Relaxed structures from a DFT study of these cases:
- MoOF4 adsorbed on a full inhibitor layer of acetylacetone (enol) (bound by Hacac → C5H7O2* + ½ H2; 3.3 per nm²) on bare Mo(110)
- the reaction [C5H7O2]* + MoOF4 → F* + [C5H7O2]MoOF3* at a full inhibitor layer of acetylacetone (enol) (bound by Hacac → C5H7O2* + ½ H2; 3.3 per nm²) on bare Mo(110)
- the reaction MoOF4 → MoF4* + O* at a full inhibitor layer of acetylacetone (enol) (bound by Hacac → C5H7O2* + ½ H2; 3.3 per nm²) on bare Mo(110)
- the reaction MoOF4 → MoOF3* + F* at a full inhibitor layer of acetylacetone (enol) (bound by Hacac → C5H7O2* + ½ H2; 3.3 per nm²) on bare Mo(110)
- MoOF4 adsorbed on a full inhibitor layer of acetylacetone (enol) (bound by Hacac → C5H7O2* + ½ H2; 3.3 per nm²), less one molecule per cell, on bare Mo(110)
- the reaction MoOF4 → MoOF3* + F* at a full inhibitor layer of acetylacetone (enol) (bound by Hacac → C5H7O2* + ½ H2; 3.3 per nm²), less one molecule per cell, on bare Mo(110)

They can include metastable forms and reference structures, such as a clean host or a free molecule. Learned potentials proposed many of the starting structures, and made any amorphous part.

A slab (C25F4H35Mo89O11), relaxed in r2SCAN+rVV10 with the first 44 atoms held:
164
Lattice="12.9631 0 0 -6.1003 11.8623 0 0 0 27.5" pbc="T T F"
Mo 6.482 0 6
Mo 9.15 0.539 6
Mo 11.819 1.078 6
Mo 1.525 1.618 6
Mo 4.194 2.157 6
Mo 6.863 2.696 6
Mo 9.532 3.235 6
Mo -0.762 3.774 6
Mo 1.906 4.314 6
Mo 4.575 4.853 6
Mo 7.244 5.392 6
Mo -3.05 5.931 6
Mo -0.381 6.47 6
Mo 2.288 7.01 6
Mo 4.957 7.549 6
Mo 7.625 8.088 6
Mo -2.669 8.627 6
Mo 0 9.166 6
Mo 2.669 9.706 6
Mo 5.338 10.245 6
Mo -4.957 10.784 6
Mo -2.288 11.323 6
Mo 0 0 8.223
Mo 2.669 0.539 8.223
Mo 5.338 1.078 8.223
Mo 8.007 1.618 8.223
Mo 10.676 2.157 8.223
Mo 0.381 2.696 8.223
Mo 3.05 3.235 8.223
Mo 5.719 3.774 8.223
Mo 8.388 4.314 8.223
Mo -1.906 4.853 8.223
Mo 0.763 5.392 8.223
Mo 3.431 5.931 8.223
Mo 6.1 6.47 8.223
Mo 8.769 7.01 8.223
Mo -1.525 7.549 8.223
Mo 1.144 8.088 8.223
Mo 3.813 8.627 8.223
Mo 6.482 9.166 8.223
Mo -3.813 9.706 8.223
Mo -1.144 10.245 8.223
Mo 1.525 10.784 8.223
Mo 4.194 11.323 8.223
Mo 11.788 1.061 10.438
Mo 6.848 2.682 10.405
Mo 9.521 3.241 10.442
Mo -0.756 3.767 10.418
Mo 1.888 4.347 10.403
Mo 7.276 5.404 10.45
Mo -0.36 6.501 10.431
Mo 7.653 8.043 10.418
Mo -2.674 8.629 10.426
Mo -2.28 11.315 10.45
Mo 6.498 0.001 10.484
Mo 9.147 0.532 10.462
Mo 1.525 1.6 10.471
Mo 4.195 2.157 10.492
Mo 4.583 4.862 10.492
Mo -3.008 5.933 10.462
Mo 2.311 7.037 10.454
Mo 4.971 7.552 10.475
Mo 0.006 9.181 10.503
Mo 2.676 9.703 10.538
Mo 5.364 10.24 10.452
Mo -4.957 10.786 10.493
Mo 0.317 2.686 12.534
Mo 0.814 5.417 12.519
Mo 5.24 1.154 12.605
Mo 10.734 2.241 12.584
Mo 8.346 4.277 12.56
Mo -1.871 4.932 12.605
Mo 3.472 5.887 12.593
Mo -1.495 7.611 12.623
Mo 6.504 9.107 12.573
Mo -3.847 9.738 12.611
Mo -1.138 10.34 12.626
Mo 12.89 0.123 12.689
Mo 2.603 0.542 12.706
Mo 8.08 1.627 12.652
Mo 2.952 3.268 12.657
Mo 5.871 3.789 12.694
Mo 6.135 6.424 12.738
Mo 8.786 6.998 12.746
Mo 1.166 7.975 12.728
Mo 3.84 8.697 12.669
Mo 1.465 10.883 12.679
Mo 4.204 11.268 12.725
O 8.834 0.153 14.112
F 1.161 3.776 14.105
O 9.577 5.148 14.062
O 4.697 6.572 14.223
O 1.356 0.276 14.339
O 5.272 2.505 14.279
O 5.692 11.241 14.321
O -0.332 7.866 14.364
O 2.419 8.46 14.396
C 3.82 4.394 14.45
C 5.08 5.223 14.538
C 7.631 9.764 14.493
O 0.305 10.52 14.45
C 3.976 2.94 14.601
H 10.442 3.055 14.575
C -1.199 6.788 14.59
C -2.589 7.3 14.647
C 6.154 9.954 14.599
C -4.319 10.84 14.609
C 8.9 1.51 14.659
C 10.294 1.984 14.838
C 9.281 6.343 14.793
H 3.034 4.782 15.108
H 7.922 8.892 15.075
H -2.717 8.215 15.219
H 0.343 5.48 15.32
H 6.905 1.539 15.502
H -1.288 4.869 15.604
C -0.68 5.773 15.56
H -2.485 11.194 15.638
C 2.224 8.521 15.687
C 0.505 10.364 15.719
H 3.522 1.209 15.759
C 7.938 1.708 15.797
C 3.38 2.282 15.801
H 2.311 2.471 15.85
H 5.713 8.268 15.839
C 5.524 9.34 15.817
H 4.447 9.506 15.81
C -3.461 10.77 15.84
C 11.115 1.66 15.915
C 5.694 5.164 15.912
O -0.774 2.362 16.122
H 8.022 2.744 16.134
H 6.233 4.228 16.061
H 6.368 6.002 16.059
H 3.828 7.188 16.144
H 5.351 0.178 16.187
H 8.161 5.185 16.2
C 8.814 6.05 16.186
H -3.319 9.74 16.166
C 1.411 9.466 16.286
H 2.219 6.569 16.481
C 2.852 7.465 16.529
H 3.981 11.742 16.533
H 8.181 1.06 16.647
H -0.668 6.219 16.565
H 8.29 6.903 16.623
H 3.842 2.665 16.72
H 4.901 5.221 16.67
H 5.932 9.786 16.731
C -0.312 11.175 16.677
H -3.935 11.331 16.653
H 9.677 5.827 16.825
C 10.801 0.599 16.915
H -1.108 10.57 17.117
H 11.721 0.084 17.194
O 1.138 4.096 17.402
H 1.398 9.44 17.369
H 0.32 11.513 17.499
H 2.919 7.766 17.574
F 1.002 1.18 17.708
H 10.388 1.072 17.815
Mo 0.109 2.851 17.82
F -1.608 3.56 18.213
F 0.255 2.617 19.672

A slab (C25H35Mo88O10), relaxed in r2SCAN+rVV10 with the first 44 atoms held:
158
Lattice="12.9631 0 0 -6.1003 11.8623 0 0 0 25" pbc="T T F"
Mo 6.482 0 6
Mo 9.15 0.539 6
Mo 11.819 1.078 6
Mo 1.525 1.618 6
Mo 4.194 2.157 6
Mo 6.863 2.696 6
Mo 9.532 3.235 6
Mo -0.762 3.774 6
Mo 1.906 4.314 6
Mo 4.575 4.853 6
Mo 7.244 5.392 6
Mo -3.05 5.931 6
Mo -0.381 6.47 6
Mo 2.288 7.01 6
Mo 4.957 7.549 6
Mo 7.625 8.088 6
Mo -2.669 8.627 6
Mo 0 9.166 6
Mo 2.669 9.706 6
Mo 5.338 10.245 6
Mo -4.957 10.784 6
Mo -2.288 11.323 6
Mo 0 0 8.223
Mo 2.669 0.539 8.223
Mo 5.338 1.078 8.223
Mo 8.007 1.618 8.223
Mo 10.676 2.157 8.223
Mo 0.381 2.696 8.223
Mo 3.05 3.235 8.223
Mo 5.719 3.774 8.223
Mo 8.388 4.314 8.223
Mo -1.906 4.853 8.223
Mo 0.763 5.392 8.223
Mo 3.431 5.931 8.223
Mo 6.1 6.47 8.223
Mo 8.769 7.01 8.223
Mo -1.525 7.549 8.223
Mo 1.144 8.088 8.223
Mo 3.813 8.627 8.223
Mo 6.482 9.166 8.223
Mo -3.813 9.706 8.223
Mo -1.144 10.245 8.223
Mo 1.525 10.784 8.223
Mo 4.194 11.323 8.223
Mo 11.823 1.068 10.435
Mo 6.857 2.685 10.41
Mo 9.495 3.257 10.43
Mo -0.761 3.769 10.408
Mo 1.873 4.321 10.41
Mo -0.375 6.491 10.432
Mo 7.65 8.065 10.418
Mo -2.68 8.644 10.429
Mo 5.349 10.227 10.442
Mo 6.505 0.001 10.483
Mo 9.152 0.524 10.453
Mo 1.529 1.6 10.451
Mo 4.223 2.173 10.464
Mo 4.58 4.865 10.508
Mo 7.246 5.407 10.478
Mo -3.03 5.942 10.469
Mo 2.299 7.033 10.475
Mo 4.951 7.542 10.472
Mo 0.001 9.185 10.493
Mo 2.669 9.696 10.521
Mo -4.971 10.78 10.477
Mo -2.302 11.31 10.469
Mo 10.729 2.211 12.45
Mo 0.748 5.357 12.49
Mo 2.707 0.59 12.599
Mo 5.279 1.152 12.602
Mo 2.905 3.21 12.61
Mo 8.372 4.261 12.621
Mo -1.87 4.918 12.602
Mo 3.44 5.834 12.616
Mo -1.527 7.615 12.628
Mo 6.418 9.022 12.586
Mo -1.155 10.285 12.629
Mo 1.498 10.87 12.647
Mo -0.015 0.054 12.652
Mo 8.113 1.63 12.703
Mo 0.366 2.692 12.745
Mo 6.088 6.49 12.71
Mo 8.825 7.03 12.701
Mo 1.139 7.98 12.703
Mo 3.798 8.681 12.675
Mo -3.865 9.694 12.711
Mo 4.221 11.228 12.701
Mo 5.881 3.753 12.772
O 8.926 0.169 14.141
O -4.56 11.527 14.071
O 9.633 4.838 14.201
O 5.245 2.364 14.331
H 10.62 3.036 14.328
O 4.731 6.33 14.266
O -0.271 7.589 14.32
O 5.722 11.205 14.278
O 2.402 8.346 14.399
O 0.315 10.375 14.362
C 3.724 4.184 14.487
C -1.142 6.462 14.486
C 10.545 1.955 14.629
C 3.906 2.728 14.581
C 5.027 4.954 14.577
C -2.524 7.029 14.62
C 6.003 9.886 14.646
C 9.134 1.503 14.682
C 9.313 6.112 14.735
C 7.394 9.471 14.698
C -4.368 10.285 14.721
O -0.119 2.205 14.8
H 2.954 4.56 15.172
H 7.515 8.539 15.243
C 11.758 1.717 15.307
H 0.375 5.136 15.286
H -2.59 7.914 15.251
C -0.621 5.516 15.542
H 3.313 0.922 15.585
H 4.109 9.732 15.644
C 0.481 10.278 15.648
H 7.223 1.599 15.691
C 3.271 1.999 15.73
H -1.279 4.657 15.674
C 2.157 8.405 15.679
H -2.549 10.717 15.735
H 2.22 2.277 15.823
C 5.142 9.413 15.784
H 5.318 0.118 15.933
C 8.285 1.752 15.896
H 5.18 8.329 15.866
C 5.59 4.881 15.981
C -3.545 10.352 15.965
H 6.163 3.968 16.142
H 8.025 5.141 16.128
C 8.72 5.972 16.108
H 3.661 6.946 16.087
H 8.425 2.789 16.206
H 6.217 5.746 16.173
C 1.329 9.357 16.255
H 8.202 6.877 16.434
H -3.457 9.359 16.407
H -0.549 6.063 16.494
C 2.755 7.339 16.535
C -0.289 11.214 16.528
H 12.754 0.354 16.608
C 11.884 1.013 16.617
H 2.033 6.513 16.591
H 8.584 1.101 16.73
H 3.797 2.246 16.663
H 4.766 4.897 16.708
H 5.5 9.848 16.726
H -4.004 11.012 16.714
H 10.985 0.44 16.841
H 9.517 5.765 16.833
H -1.028 10.687 17.135
H 0.402 11.7 17.22
H 1.293 9.347 17.339
H 12.032 1.759 17.406
H 2.942 7.687 17.551

A slab (C25F4H35Mo89O11, net moment 1 μB), relaxed in r2SCAN+rVV10 with the first 44 atoms held:
164
Lattice="12.9631 0 0 -6.1003 11.8623 0 0 0 27.5" pbc="T T F"
Mo 6.482 0 6
Mo 9.15 0.539 6
Mo 11.819 1.078 6
Mo 1.525 1.618 6
Mo 4.194 2.157 6
Mo 6.863 2.696 6
Mo 9.532 3.235 6
Mo -0.762 3.774 6
Mo 1.906 4.314 6
Mo 4.575 4.853 6
Mo 7.244 5.392 6
Mo -3.05 5.931 6
Mo -0.381 6.47 6
Mo 2.288 7.01 6
Mo 4.957 7.549 6
Mo 7.625 8.088 6
Mo -2.669 8.627 6
Mo 0 9.166 6
Mo 2.669 9.706 6
Mo 5.338 10.245 6
Mo -4.957 10.784 6
Mo -2.288 11.323 6
Mo 0 0 8.223
Mo 2.669 0.539 8.223
Mo 5.338 1.078 8.223
Mo 8.007 1.618 8.223
Mo 10.676 2.157 8.223
Mo 0.381 2.696 8.223
Mo 3.05 3.235 8.223
Mo 5.719 3.774 8.223
Mo 8.388 4.314 8.223
Mo -1.906 4.853 8.223
Mo 0.763 5.392 8.223
Mo 3.431 5.931 8.223
Mo 6.1 6.47 8.223
Mo 8.769 7.01 8.223
Mo -1.525 7.549 8.223
Mo 1.144 8.088 8.223
Mo 3.813 8.627 8.223
Mo 6.482 9.166 8.223
Mo -3.813 9.706 8.223
Mo -1.144 10.245 8.223
Mo 1.525 10.784 8.223
Mo 4.194 11.323 8.223
Mo 11.789 1.062 10.436
Mo 6.847 2.682 10.404
Mo 9.521 3.24 10.441
Mo -0.756 3.767 10.417
Mo 1.889 4.347 10.403
Mo 7.275 5.405 10.449
Mo -0.359 6.502 10.43
Mo 7.653 8.043 10.418
Mo -2.675 8.629 10.426
Mo 5.363 10.24 10.45
Mo 6.499 0.002 10.485
Mo 9.149 0.532 10.462
Mo 1.525 1.599 10.47
Mo 4.195 2.156 10.492
Mo 4.583 4.862 10.491
Mo -3.008 5.932 10.46
Mo 2.311 7.037 10.454
Mo 4.971 7.552 10.475
Mo 0.006 9.182 10.504
Mo 2.675 9.703 10.538
Mo -4.957 10.786 10.492
Mo -2.281 11.315 10.452
Mo 0.314 2.686 12.536
Mo 0.814 5.417 12.519
Mo 5.241 1.153 12.605
Mo 10.739 2.241 12.588
Mo 8.345 4.278 12.559
Mo -1.873 4.927 12.602
Mo 3.471 5.886 12.593
Mo -1.495 7.609 12.62
Mo 6.502 9.108 12.57
Mo -3.848 9.737 12.614
Mo -1.138 10.341 12.628
Mo 12.891 0.123 12.687
Mo 2.602 0.544 12.706
Mo 8.078 1.631 12.653
Mo 2.954 3.266 12.654
Mo 5.871 3.79 12.694
Mo 6.134 6.422 12.739
Mo 8.785 6.997 12.745
Mo 1.165 7.974 12.728
Mo 3.84 8.7 12.671
Mo 1.465 10.884 12.682
Mo 4.201 11.267 12.722
O 8.837 0.16 14.105
F 1.163 3.783 14.097
O 9.579 5.15 14.059
O 4.696 6.571 14.223
O 1.353 0.27 14.335
O 5.274 2.505 14.277
O 5.687 11.247 14.315
O -0.337 7.876 14.363
O 2.418 8.46 14.395
C 3.821 4.392 14.45
C 5.079 5.223 14.54
C 7.62 9.762 14.491
O 0.305 10.524 14.453
C 3.978 2.938 14.6
H 10.356 3.101 14.637
C -1.201 6.799 14.593
C -2.592 7.304 14.646
C 6.144 9.958 14.596
C -4.328 10.834 14.615
C 8.888 1.512 14.667
C 10.275 2.013 14.821
C 9.281 6.344 14.792
H 3.032 4.777 15.107
H 7.907 8.888 15.073
H -2.726 8.222 15.214
H 0.347 5.495 15.315
H 6.895 1.511 15.517
H -1.28 4.873 15.598
C -0.678 5.78 15.557
H 3.521 1.199 15.743
C 2.221 8.518 15.688
C 0.501 10.361 15.721
H -2.502 11.177 15.664
C 7.928 1.684 15.811
C 3.381 2.273 15.795
H 2.312 2.462 15.848
H 5.701 8.279 15.846
C 5.512 9.351 15.817
H 4.435 9.518 15.809
C 11.137 1.684 15.883
C 5.691 5.163 15.915
C -3.485 10.767 15.857
O -0.763 2.383 16.062
H 6.233 4.229 16.061
H 6.362 6.003 16.064
H 3.824 7.184 16.141
H 5.333 0.162 16.193
H 8.006 2.714 16.163
H 8.157 5.182 16.192
C 8.814 6.045 16.184
H -3.36 9.739 16.196
C 1.408 9.462 16.287
H 2.215 6.568 16.487
C 2.851 7.463 16.529
H 4.022 11.756 16.511
H 8.18 1.025 16.65
H -0.666 6.22 16.563
H 8.293 6.897 16.625
H 3.843 2.647 16.717
H 4.897 5.215 16.671
H 5.92 9.803 16.728
C -0.322 11.162 16.681
H -3.963 11.344 16.656
H 9.676 5.814 16.82
C 10.833 0.625 16.888
H -1.112 10.549 17.121
H 11.758 0.131 17.186
O 1.179 4.134 17.394
H 1.393 9.432 17.37
H 0.307 11.504 17.503
H 2.921 7.766 17.573
F 0.991 1.189 17.687
H 10.406 1.111 17.773
Mo 0.137 2.894 17.807
F -1.607 3.582 18.166
F 0.261 2.644 19.666

A slab (C20F4H28Mo89O9), relaxed in r2SCAN+rVV10 with the first 44 atoms held:
150
Lattice="12.9631 0 0 -6.1003 11.8623 0 0 0 22.5" pbc="T T F"
Mo 6.482 0 6
Mo 9.15 0.539 6
Mo 11.819 1.078 6
Mo 1.525 1.618 6
Mo 4.194 2.157 6
Mo 6.863 2.696 6
Mo 9.532 3.235 6
Mo -0.762 3.774 6
Mo 1.906 4.314 6
Mo 4.575 4.853 6
Mo 7.244 5.392 6
Mo -3.05 5.931 6
Mo -0.381 6.47 6
Mo 2.288 7.01 6
Mo 4.957 7.549 6
Mo 7.625 8.088 6
Mo -2.669 8.627 6
Mo 0 9.166 6
Mo 2.669 9.706 6
Mo 5.338 10.245 6
Mo -4.957 10.784 6
Mo -2.288 11.323 6
Mo 0 0 8.223
Mo 2.669 0.539 8.223
Mo 5.338 1.078 8.223
Mo 8.007 1.618 8.223
Mo 10.676 2.157 8.223
Mo 0.381 2.696 8.223
Mo 3.05 3.235 8.223
Mo 5.719 3.774 8.223
Mo 8.388 4.314 8.223
Mo -1.906 4.853 8.223
Mo 0.763 5.392 8.223
Mo 3.431 5.931 8.223
Mo 6.1 6.47 8.223
Mo 8.769 7.01 8.223
Mo -1.525 7.549 8.223
Mo 1.144 8.088 8.223
Mo 3.813 8.627 8.223
Mo 6.482 9.166 8.223
Mo -3.813 9.706 8.223
Mo -1.144 10.245 8.223
Mo 1.525 10.784 8.223
Mo 4.194 11.323 8.223
Mo 9.159 0.522 10.417
Mo 11.822 1.068 10.432
Mo 6.864 2.669 10.426
Mo -0.749 3.77 10.448
Mo 1.895 4.338 10.391
Mo 7.254 5.381 10.448
Mo 7.626 8.071 10.417
Mo -2.686 8.644 10.383
Mo -2.288 11.329 10.428
Mo 1.553 1.614 10.458
Mo 4.214 2.155 10.502
Mo 9.524 3.264 10.451
Mo 4.587 4.858 10.515
Mo -3.043 5.936 10.472
Mo -0.383 6.478 10.486
Mo 2.284 7.002 10.452
Mo 4.972 7.549 10.477
Mo -0.031 9.182 10.467
Mo 2.662 9.696 10.502
Mo 5.346 10.242 10.473
Mo -4.967 10.799 10.5
Mo 0.394 11.857 10.474
Mo 0.023 0.073 12.623
Mo 5.252 1.089 12.632
Mo 10.705 2.112 12.57
Mo 0.406 2.784 12.578
Mo 2.902 3.272 12.647
Mo 8.353 4.295 12.604
Mo 3.463 5.895 12.638
Mo 8.793 6.931 12.624
Mo -1.654 7.642 12.59
Mo 3.721 8.616 12.637
Mo -3.768 9.736 12.553
Mo 1.538 10.805 12.649
Mo 2.622 0.562 12.719
Mo 8.071 1.606 12.656
Mo 5.891 3.759 12.732
Mo 0.74 5.459 12.676
Mo 6.141 6.505 12.694
Mo 1.089 8.109 12.724
Mo 6.527 9.07 12.695
Mo -1.115 10.286 12.677
Mo 4.225 11.363 12.67
Mo -1.704 4.834 12.775
O 0.402 9.727 14.031
O 5.862 10.809 14.049
O 8.792 0.057 14.128
O 9.635 5.407 14.072
O -1.373 3.134 14.185
O 5.134 2.458 14.25
O 4.835 6.441 14.254
O 1.46 0.223 14.39
O 0.784 6.66 14.357
C 3.769 4.375 14.484
C 5.118 5.07 14.518
C 7.932 9.687 14.513
C 9.325 2.341 14.647
C 3.846 2.914 14.625
C -0.483 5.986 14.643
C -2.989 6.662 14.642
C -4.089 10.823 14.569
C 10.768 2.097 14.695
C -1.571 6.997 14.665
F 3.772 8.847 14.667
C 6.477 9.751 14.743
C 8.38 1.238 14.761
H 8.941 3.28 15.056
H 8.316 8.845 15.068
H 3.044 4.845 15.161
Mo 1.77 8.587 15.165
H -1.366 7.836 15.331
H -2.185 11.369 15.461
H 6.624 0.357 15.595
H -0.535 1.05 15.557
H 8.093 6.961 15.702
H -2.657 9.705 15.707
C -3.043 10.724 15.657
C 11.392 1.303 15.792
H 0.471 4.391 15.764
C 5.853 4.938 15.834
H 6.825 5.427 15.793
C 7.399 1.075 15.868
H 3.293 1.248 15.88
C 3.309 2.329 15.895
C -0.289 5.164 15.898
C 9.167 6.92 15.89
H 10.831 0.384 15.966
H 6.931 2.033 16.089
H 2.287 2.674 16.056
H 6.009 3.89 16.083
C 5.95 9.423 16.107
F 2.251 10.166 16.067
H -1.225 4.674 16.172
H 4.927 9.767 16.227
F 2.618 7.326 16.273
H 5.951 8.343 16.272
F 0.262 8.445 16.302
H -3.481 7.838 16.383
H 5.253 5.406 16.625
H 9.359 6.097 16.589
H -3.468 10.985 16.635
H 11.378 1.891 16.719
H 3.923 2.66 16.742
H 0.017 5.835 16.707
H 7.904 0.7 16.765
H 6.579 9.896 16.869

A slab (C20F4H28Mo89O9, net moment 1.2 μB), relaxed in r2SCAN+rVV10 with the first 44 atoms held:
150
Lattice="12.9631 0 0 -6.1003 11.8623 0 0 0 22.5" pbc="T T F"
Mo 6.482 0 6
Mo 9.15 0.539 6
Mo 11.819 1.078 6
Mo 1.525 1.618 6
Mo 4.194 2.157 6
Mo 6.863 2.696 6
Mo 9.532 3.235 6
Mo -0.762 3.774 6
Mo 1.906 4.314 6
Mo 4.575 4.853 6
Mo 7.244 5.392 6
Mo -3.05 5.931 6
Mo -0.381 6.47 6
Mo 2.288 7.01 6
Mo 4.957 7.549 6
Mo 7.625 8.088 6
Mo -2.669 8.627 6
Mo 0 9.166 6
Mo 2.669 9.706 6
Mo 5.338 10.245 6
Mo -4.957 10.784 6
Mo -2.288 11.323 6
Mo 0 0 8.223
Mo 2.669 0.539 8.223
Mo 5.338 1.078 8.223
Mo 8.007 1.618 8.223
Mo 10.676 2.157 8.223
Mo 0.381 2.696 8.223
Mo 3.05 3.235 8.223
Mo 5.719 3.774 8.223
Mo 8.388 4.314 8.223
Mo -1.906 4.853 8.223
Mo 0.763 5.392 8.223
Mo 3.431 5.931 8.223
Mo 6.1 6.47 8.223
Mo 8.769 7.01 8.223
Mo -1.525 7.549 8.223
Mo 1.144 8.088 8.223
Mo 3.813 8.627 8.223
Mo 6.482 9.166 8.223
Mo -3.813 9.706 8.223
Mo -1.144 10.245 8.223
Mo 1.525 10.784 8.223
Mo 4.194 11.323 8.223
Mo 9.161 0.524 10.415
Mo 11.822 1.068 10.433
Mo 6.866 2.668 10.426
Mo 9.525 3.265 10.45
Mo 1.895 4.337 10.391
Mo 7.253 5.381 10.448
Mo 2.284 7.001 10.449
Mo 7.626 8.07 10.415
Mo -2.687 8.643 10.384
Mo -2.289 11.328 10.427
Mo 1.552 1.614 10.46
Mo 4.213 2.154 10.504
Mo -0.748 3.772 10.45
Mo 4.586 4.857 10.515
Mo -3.042 5.936 10.474
Mo -0.379 6.478 10.489
Mo 4.971 7.548 10.477
Mo -0.029 9.18 10.468
Mo 2.662 9.698 10.49
Mo 5.344 10.24 10.474
Mo -4.967 10.8 10.501
Mo 0.392 11.856 10.473
Mo 0.019 0.071 12.621
Mo 5.252 1.086 12.634
Mo 10.703 2.111 12.57
Mo 0.403 2.789 12.582
Mo 2.897 3.273 12.648
Mo 8.356 4.292 12.604
Mo 3.459 5.895 12.638
Mo 8.79 6.929 12.625
Mo -1.651 7.646 12.587
Mo 3.712 8.616 12.648
Mo -3.769 9.732 12.554
Mo 1.534 10.811 12.624
Mo 2.621 0.557 12.721
Mo 8.071 1.605 12.655
Mo 5.892 3.756 12.733
Mo 0.754 5.469 12.69
Mo 6.146 6.508 12.692
Mo 1.107 8.121 12.712
Mo 6.528 9.069 12.693
Mo -1.114 10.285 12.681
Mo 4.219 11.354 12.669
Mo -1.699 4.835 12.778
O 0.42 9.718 14.011
O 5.857 10.807 14.047
O 8.79 0.04 14.128
O 9.631 5.406 14.069
O 5.134 2.452 14.248
O -1.374 3.131 14.185
O 4.841 6.431 14.25
O 1.455 0.221 14.39
O 0.771 6.683 14.366
C 3.773 4.37 14.483
C 5.123 5.059 14.513
C 7.923 9.685 14.516
C 9.326 2.325 14.649
C 3.845 2.91 14.624
C -0.49 5.992 14.643
C -2.996 6.658 14.646
C -4.095 10.82 14.57
C 10.771 2.088 14.694
C -1.582 6.998 14.663
F 3.741 8.799 14.664
C 6.469 9.75 14.741
C 8.384 1.221 14.761
H 8.94 3.262 15.063
H 8.306 8.844 15.073
H 3.051 4.844 15.16
H -1.373 7.84 15.325
Mo 1.727 8.559 15.269
H -2.19 11.363 15.463
H 6.624 0.338 15.585
H -0.528 1.047 15.557
H 8.084 6.961 15.704
H -2.665 9.7 15.712
C -3.049 10.719 15.658
C 11.399 1.298 15.792
H 0.47 4.405 15.773
C 5.862 4.926 15.827
H 6.837 5.408 15.782
C 7.401 1.052 15.866
H 3.292 1.244 15.879
C 3.31 2.325 15.895
C -0.296 5.174 15.901
C 9.158 6.916 15.893
H 10.84 0.378 15.969
H 6.935 2.008 16.097
H 2.289 2.672 16.059
H 6.013 3.877 16.077
C 5.925 9.405 16.095
H -1.229 4.679 16.173
H 5.91 8.323 16.242
H 4.905 9.759 16.207
F 2.29 10.12 16.169
F 2.58 7.29 16.377
H -3.486 7.832 16.388
F 0.174 8.461 16.374
H 5.268 5.4 16.619
H 9.347 6.091 16.591
H -3.475 10.983 16.635
H 11.383 1.888 16.717
H 3.927 2.655 16.74
H 0.004 5.849 16.71
H 7.903 0.664 16.757
H 6.552 9.858 16.87
